Relaxed structures from a DFT study of N2 adsorbed on Mo(110) precovered with 10.7 O per nm²

They can include metastable forms and reference structures, such as a clean host or a free molecule. Learned potentials proposed many of the starting structures, and made any amorphous part.

A slab (Mo64N2O12), relaxed in rev-vdW-DF2 with the first 32 atoms held:
78
Lattice="10.9074 0 0 -3.6358 10.2836 0 0 0 22.5" pbc="T T F"
Mo 0 0 6
Mo 2.727 0 6
Mo 5.454 0 6
Mo 8.181 0 6
Mo -0.909 2.571 6
Mo 1.818 2.571 6
Mo 4.545 2.571 6
Mo 7.272 2.571 6
Mo -1.818 5.142 6
Mo 0.909 5.142 6
Mo 3.636 5.142 6
Mo 6.363 5.142 6
Mo -2.727 7.713 6
Mo 0 7.713 6
Mo 2.727 7.713 6
Mo 5.454 7.713 6
Mo 0.909 1.285 8.226
Mo 3.636 1.285 8.226
Mo 6.363 1.285 8.226
Mo 9.089 1.285 8.226
Mo 0 3.856 8.226
Mo 2.727 3.856 8.226
Mo 5.454 3.856 8.226
Mo 8.181 3.856 8.226
Mo -0.909 6.427 8.226
Mo 1.818 6.427 8.226
Mo 4.545 6.427 8.226
Mo 7.272 6.427 8.226
Mo -1.818 8.998 8.226
Mo 0.909 8.998 8.226
Mo 3.636 8.998 8.226
Mo 6.363 8.998 8.226
Mo 5.541 0.024 10.441
Mo -0.885 2.561 10.446
Mo 4.536 2.567 10.412
Mo 6.309 5.16 10.413
Mo -2.711 7.701 10.446
Mo 5.499 7.711 10.441
Mo -0.871 10.278 10.42
Mo 0.065 0.001 10.469
Mo 8.265 0 10.458
Mo 1.828 2.569 10.487
Mo 7.271 2.575 10.51
Mo 3.595 5.137 10.494
Mo 9.036 5.14 10.505
Mo 0.89 5.151 10.549
Mo 0.038 7.697 10.498
Mo 2.788 7.684 10.488
Mo 3.746 1.205 12.641
Mo 5.379 3.803 12.611
Mo 8.103 3.828 12.643
Mo 1.287 9.002 12.585
Mo 6.691 8.981 12.649
Mo -1.456 9.054 12.633
Mo 1.015 1.226 12.743
Mo 6.469 1.209 12.691
Mo 9.213 1.266 12.724
Mo -0.074 3.758 12.694
Mo 6.894 6.318 12.659
Mo 4.003 9.018 12.675
Mo 2.703 3.709 12.769
Mo -1.354 6.426 12.83
Mo 4.036 6.357 12.829
Mo 1.32 6.408 12.949
O 5.388 7.601 13.661
O 8.165 7.667 13.667
O -0.02 7.873 13.707
O 2.615 7.875 13.716
O 2.43 0.317 13.92
O 7.787 0.344 13.902
O 10.544 0.293 13.915
O 1.249 2.867 13.918
O 9.349 2.947 13.9
O 6.736 4.66 13.876
O -0.092 5.364 13.938
O 2.725 5.351 13.921
N 5.204 2.096 14.015
N 4.16 2.822 14.143

A slab (Mo64N2O12), relaxed in rev-vdW-DF2 with the first 32 atoms held:
78
Lattice="10.9074 0 0 -3.6358 10.2836 0 0 0 22.5" pbc="T T F"
Mo 0 0 6
Mo 2.727 0 6
Mo 5.454 0 6
Mo 8.181 0 6
Mo -0.909 2.571 6
Mo 1.818 2.571 6
Mo 4.545 2.571 6
Mo 7.272 2.571 6
Mo -1.818 5.142 6
Mo 0.909 5.142 6
Mo 3.636 5.142 6
Mo 6.363 5.142 6
Mo -2.727 7.713 6
Mo 0 7.713 6
Mo 2.727 7.713 6
Mo 5.454 7.713 6
Mo 0.909 1.285 8.226
Mo 3.636 1.285 8.226
Mo 6.363 1.285 8.226
Mo 9.089 1.285 8.226
Mo 0 3.856 8.226
Mo 2.727 3.856 8.226
Mo 5.454 3.856 8.226
Mo 8.181 3.856 8.226
Mo -0.909 6.427 8.226
Mo 1.818 6.427 8.226
Mo 4.545 6.427 8.226
Mo 7.272 6.427 8.226
Mo -1.818 8.998 8.226
Mo 0.909 8.998 8.226
Mo 3.636 8.998 8.226
Mo 6.363 8.998 8.226
Mo -0.896 2.568 10.45
Mo -1.802 5.137 10.444
Mo -3.604 10.262 10.431
Mo 4.561 10.265 10.433
Mo 1.84 2.545 10.473
Mo 4.571 2.547 10.499
Mo 7.301 2.541 10.464
Mo 0.934 5.131 10.46
Mo 3.671 5.116 10.487
Mo 6.409 5.109 10.502
Mo -2.69 7.689 10.489
Mo 0.009 7.712 10.461
Mo 2.744 7.7 10.49
Mo 5.497 7.689 10.493
Mo -0.893 10.272 10.482
Mo 1.829 10.275 10.464
Mo 9.217 1.161 12.615
Mo 0.066 3.846 12.561
Mo 6.482 1.162 12.722
Mo 0.952 1.291 12.669
Mo 3.736 1.255 12.729
Mo 5.563 3.748 12.742
Mo 8.295 3.752 12.726
Mo 4.661 6.317 12.732
Mo 7.4 6.311 12.742
Mo -0.771 6.391 12.704
Mo 1.915 6.415 12.675
Mo 3.685 8.914 12.655
Mo 6.376 8.919 12.669
Mo 0.961 8.967 12.72
Mo 2.785 3.871 12.751
Mo -1.807 9 12.75
O 1.28 2.963 13.846
O 5.073 0.311 13.909
O 2.219 0.382 13.886
O 6.957 2.773 13.893
O 4.116 2.909 13.91
O 8.837 5.327 13.883
O 5.974 5.402 13.905
O 3.167 5.495 13.92
O -0.436 8.003 13.889
O 2.303 8.021 13.87
O 4.99 8.034 13.871
O 7.692 8.018 13.873
N 9.274 1.14 14.739
N 9.308 1.126 15.855

A slab (Mo64N2O12), relaxed in rev-vdW-DF2 with the first 32 atoms held:
78
Lattice="10.9074 0 0 -3.6358 10.2836 0 0 0 22.5" pbc="T T F"
Mo 0 0 6
Mo 2.727 0 6
Mo 5.454 0 6
Mo 8.181 0 6
Mo -0.909 2.571 6
Mo 1.818 2.571 6
Mo 4.545 2.571 6
Mo 7.272 2.571 6
Mo -1.818 5.142 6
Mo 0.909 5.142 6
Mo 3.636 5.142 6
Mo 6.363 5.142 6
Mo -2.727 7.713 6
Mo 0 7.713 6
Mo 2.727 7.713 6
Mo 5.454 7.713 6
Mo 0.909 1.285 8.226
Mo 3.636 1.285 8.226
Mo 6.363 1.285 8.226
Mo 9.089 1.285 8.226
Mo 0 3.856 8.226
Mo 2.727 3.856 8.226
Mo 5.454 3.856 8.226
Mo 8.181 3.856 8.226
Mo -0.909 6.427 8.226
Mo 1.818 6.427 8.226
Mo 4.545 6.427 8.226
Mo 7.272 6.427 8.226
Mo -1.818 8.998 8.226
Mo 0.909 8.998 8.226
Mo 3.636 8.998 8.226
Mo 6.363 8.998 8.226
Mo -0.892 2.562 10.441
Mo 4.56 2.564 10.427
Mo 7.296 2.578 10.443
Mo 6.297 5.15 10.425
Mo 5.502 7.708 10.441
Mo 0.062 0 10.465
Mo 2.798 0.005 10.466
Mo 5.543 0.013 10.453
Mo 1.821 2.569 10.451
Mo 0.891 5.146 10.546
Mo 3.609 5.136 10.477
Mo 9.051 5.146 10.502
Mo -2.692 7.699 10.467
Mo 0.052 7.679 10.519
Mo 2.787 7.678 10.508
Mo 4.624 10.281 10.457
Mo 5.459 3.756 12.622
Mo 8.073 3.826 12.567
Mo 1.011 1.245 12.727
Mo 3.739 1.225 12.666
Mo 6.43 1.236 12.671
Mo 9.166 1.265 12.721
Mo 2.724 3.693 12.679
Mo -0.086 3.751 12.686
Mo 6.887 6.373 12.666
Mo -1.45 9.037 12.673
Mo 1.291 9.008 12.652
Mo 4.047 8.994 12.672
Mo 6.728 9.029 12.67
Mo 4.105 6.337 12.816
Mo -1.358 6.401 12.847
Mo 1.343 6.418 12.987
O 5.441 7.604 13.659
O 8.16 7.666 13.684
O 2.665 7.837 13.738
O -0.031 7.839 13.754
O 10.519 0.32 13.919
O 2.393 0.352 13.912
O 5.077 0.358 13.889
O 7.758 0.351 13.89
O 1.297 2.893 13.886
O 9.297 2.969 13.862
O -0.069 5.346 13.936
O 2.799 5.301 13.881
N 5.378 3.69 14.732
N 5.333 3.66 15.849

A slab (Mo64N2O12), relaxed in rev-vdW-DF2 with the first 32 atoms held:
78
Lattice="10.9074 0 0 -3.6358 10.2836 0 0 0 22.5" pbc="T T F"
Mo 0 0 6
Mo 2.727 0 6
Mo 5.454 0 6
Mo 8.181 0 6
Mo -0.909 2.571 6
Mo 1.818 2.571 6
Mo 4.545 2.571 6
Mo 7.272 2.571 6
Mo -1.818 5.142 6
Mo 0.909 5.142 6
Mo 3.636 5.142 6
Mo 6.363 5.142 6
Mo -2.727 7.713 6
Mo 0 7.713 6
Mo 2.727 7.713 6
Mo 5.454 7.713 6
Mo 0.909 1.285 8.226
Mo 3.636 1.285 8.226
Mo 6.363 1.285 8.226
Mo 9.089 1.285 8.226
Mo 0 3.856 8.226
Mo 2.727 3.856 8.226
Mo 5.454 3.856 8.226
Mo 8.181 3.856 8.226
Mo -0.909 6.427 8.226
Mo 1.818 6.427 8.226
Mo 4.545 6.427 8.226
Mo 7.272 6.427 8.226
Mo -1.818 8.998 8.226
Mo 0.909 8.998 8.226
Mo 3.636 8.998 8.226
Mo 6.363 8.998 8.226
Mo -0.893 2.586 10.444
Mo -2.718 7.716 10.45
Mo 5.458 7.709 10.445
Mo 4.566 10.26 10.449
Mo 10.899 0.018 10.476
Mo 4.598 2.533 10.493
Mo 7.316 2.541 10.486
Mo 1.835 2.563 10.456
Mo -1.793 5.135 10.471
Mo 3.654 5.119 10.482
Mo 6.412 5.122 10.513
Mo 0.904 5.152 10.452
Mo 0.003 7.707 10.471
Mo 2.72 7.698 10.452
Mo -0.88 10.251 10.471
Mo 1.85 10.254 10.49
Mo 0.993 1.305 12.566
Mo 6.508 1.146 12.738
Mo 3.714 1.278 12.742
Mo 9.235 1.345 12.704
Mo 5.581 3.707 12.744
Mo 2.833 3.845 12.657
Mo 8.286 3.807 12.74
Mo 0.138 3.869 12.717
Mo 4.569 6.32 12.651
Mo -0.91 6.444 12.735
Mo 1.844 6.37 12.701
Mo 7.244 6.398 12.655
Mo 3.666 8.766 12.706
Mo 6.371 8.941 12.714
Mo -1.809 9.046 12.657
Mo 0.973 8.957 12.725
O 4.684 10.178 13.742
O 5.064 0.316 13.903
O 2.215 0.41 13.857
O -0.331 2.262 13.876
O 6.94 2.791 13.904
O 4.088 2.919 13.908
O 3.182 5.438 13.868
O 5.883 5.449 13.854
O 0.434 5.453 13.912
O 8.579 5.459 13.867
O 2.292 7.999 13.923
O -0.545 8.114 13.876
N 6.934 8.621 14.721
N 7.125 8.53 15.819

A slab (Mo64N2O12), relaxed in rev-vdW-DF2 with the first 32 atoms held:
78
Lattice="10.9074 0 0 -3.6358 10.2836 0 0 0 22.5" pbc="T T F"
Mo 0 0 6
Mo 2.727 0 6
Mo 5.454 0 6
Mo 8.181 0 6
Mo -0.909 2.571 6
Mo 1.818 2.571 6
Mo 4.545 2.571 6
Mo 7.272 2.571 6
Mo -1.818 5.142 6
Mo 0.909 5.142 6
Mo 3.636 5.142 6
Mo 6.363 5.142 6
Mo -2.727 7.713 6
Mo 0 7.713 6
Mo 2.727 7.713 6
Mo 5.454 7.713 6
Mo 0.909 1.285 8.226
Mo 3.636 1.285 8.226
Mo 6.363 1.285 8.226
Mo 9.089 1.285 8.226
Mo 0 3.856 8.226
Mo 2.727 3.856 8.226
Mo 5.454 3.856 8.226
Mo 8.181 3.856 8.226
Mo -0.909 6.427 8.226
Mo 1.818 6.427 8.226
Mo 4.545 6.427 8.226
Mo 7.272 6.427 8.226
Mo -1.818 8.998 8.226
Mo 0.909 8.998 8.226
Mo 3.636 8.998 8.226
Mo 6.363 8.998 8.226
Mo 2.775 0.005 10.421
Mo 5.534 0.017 10.446
Mo -0.898 2.555 10.448
Mo 4.551 2.586 10.44
Mo 6.321 5.168 10.442
Mo 5.508 7.711 10.442
Mo 4.621 10.274 10.44
Mo 0.065 0.001 10.454
Mo 1.829 2.569 10.486
Mo 7.275 2.555 10.456
Mo 0.89 5.144 10.54
Mo 9.05 5.141 10.534
Mo 3.595 5.152 10.482
Mo -2.68 7.676 10.496
Mo 0.053 7.7 10.484
Mo 2.79 7.681 10.46
Mo 5.386 3.761 12.555
Mo 8.111 3.783 12.621
Mo -1.471 9.037 12.632
Mo 1.254 8.958 12.563
Mo 3.959 9.008 12.636
Mo 6.702 9.025 12.641
Mo 1.013 1.213 12.735
Mo 3.746 1.153 12.665
Mo 6.488 1.218 12.661
Mo 9.188 1.269 12.71
Mo -0.074 3.733 12.711
Mo 2.691 3.676 12.761
Mo 4.021 6.335 12.824
Mo 6.729 6.389 12.825
Mo 1.277 6.359 12.939
Mo -1.448 6.415 13.007
O 5.346 7.636 13.668
O -0.074 7.805 13.702
O 2.587 7.83 13.683
O 8.093 7.827 13.73
O 2.407 0.312 13.933
O 7.774 0.323 13.878
O 10.52 0.311 13.91
O 1.249 2.849 13.924
O 9.363 2.911 13.899
O 2.704 5.314 13.911
O 8.004 5.315 13.902
N 5.214 2.114 13.97
O -0.079 5.322 13.984
N 4.162 2.844 14.107

A slab (Mo64O12), relaxed in rev-vdW-DF2 with the first 32 atoms held:
76
Lattice="10.9074 0 0 -3.6358 10.2836 0 0 0 22.5" pbc="T T F"
Mo 0 0 6
Mo 2.727 0 6
Mo 5.454 0 6
Mo 8.181 0 6
Mo -0.909 2.571 6
Mo 1.818 2.571 6
Mo 4.545 2.571 6
Mo 7.272 2.571 6
Mo -1.818 5.142 6
Mo 0.909 5.142 6
Mo 3.636 5.142 6
Mo 6.363 5.142 6
Mo -2.727 7.713 6
Mo 0 7.713 6
Mo 2.727 7.713 6
Mo 5.454 7.713 6
Mo 0.909 1.285 8.226
Mo 3.636 1.285 8.226
Mo 6.363 1.285 8.226
Mo 9.089 1.285 8.226
Mo 0 3.856 8.226
Mo 2.727 3.856 8.226
Mo 5.454 3.856 8.226
Mo 8.181 3.856 8.226
Mo -0.909 6.427 8.226
Mo 1.818 6.427 8.226
Mo 4.545 6.427 8.226
Mo 7.272 6.427 8.226
Mo -1.818 8.998 8.226
Mo 0.909 8.998 8.226
Mo 3.636 8.998 8.226
Mo 6.363 8.998 8.226
Mo -1.816 5.147 10.441
Mo -3.6 10.259 10.426
Mo 8.199 0 10.453
Mo 1.834 2.543 10.476
Mo 4.568 2.543 10.488
Mo 7.285 2.55 10.452
Mo 9.995 2.567 10.467
Mo 0.937 5.13 10.455
Mo 3.684 5.107 10.496
Mo 6.409 5.114 10.493
Mo -2.696 7.697 10.485
Mo 0.004 7.712 10.458
Mo 2.747 7.699 10.487
Mo 5.493 7.697 10.497
Mo -0.901 10.273 10.479
Mo 1.814 10.28 10.459
Mo 9.154 1.196 12.573
Mo 0.059 3.868 12.555
Mo 6.433 1.107 12.733
Mo 3.715 1.246 12.722
Mo 0.916 1.297 12.672
Mo 5.557 3.751 12.732
Mo 2.795 3.858 12.749
Mo 4.679 6.316 12.739
Mo 7.39 6.346 12.728
Mo -0.751 6.424 12.693
Mo 1.916 6.406 12.671
Mo 0.943 8.945 12.71
Mo 3.66 8.91 12.653
Mo 6.356 8.95 12.673
Mo 8.348 3.821 12.761
Mo -1.83 9.017 12.755
O 7.773 2.205 13.809
O 1.276 2.986 13.833
O 5.048 0.299 13.917
O 2.203 0.395 13.884
O 4.154 2.902 13.901
O 5.999 5.364 13.901
O 8.83 5.381 13.887
O 3.174 5.488 13.913
O -0.46 8.021 13.901
O 2.282 8.008 13.871
O 4.966 8.022 13.863
O 7.676 8.037 13.874
